Relaxed surfaces of Sn2SSe (P21/m)

Miller indices refer to the conventional cell with roughly a = 11.4 Å, b = 4.1 Å, c = 4.4 Å, beta = 90.3°. A slab's termination, or an adsorbate's site, needn't be the most stable one. Unless it was free, the lattice is the bulk crystal's, which may come from another functional.

A (100) slab (2 S, 2 Se and 4 Sn atoms), relaxed in r2SCAN+rVV10:
8
Lattice="4.0394 0 0 0 4.5363 0 0 0 22.7561" pbc="T T F"
Sn 1.01 1.8 7.179
Se 3.03 4.459 7.425
S 1.01 2.207 9.748
Sn 3.03 3.905 10.109
Sn 1.01 0.562 12.647
S 3.03 2.26 13.008
Se 1.01 0.008 15.331
Sn 3.03 2.667 15.578

A (100) slab (2 S, 2 Se and 4 Sn atoms), relaxed in r2SCAN+rVV10:
8
Lattice="4.0394 0 0 0 4.5363 0 0 0 23.0875" pbc="T T F"
Sn 1.01 0.572 7.176
S 3.03 2.271 7.557
Se 1.01 0.029 9.83
Sn 3.03 2.693 10.124
Sn 1.01 1.808 12.963
Se 3.03 4.473 13.257
S 1.01 2.23 15.53
Sn 3.03 3.93 15.911
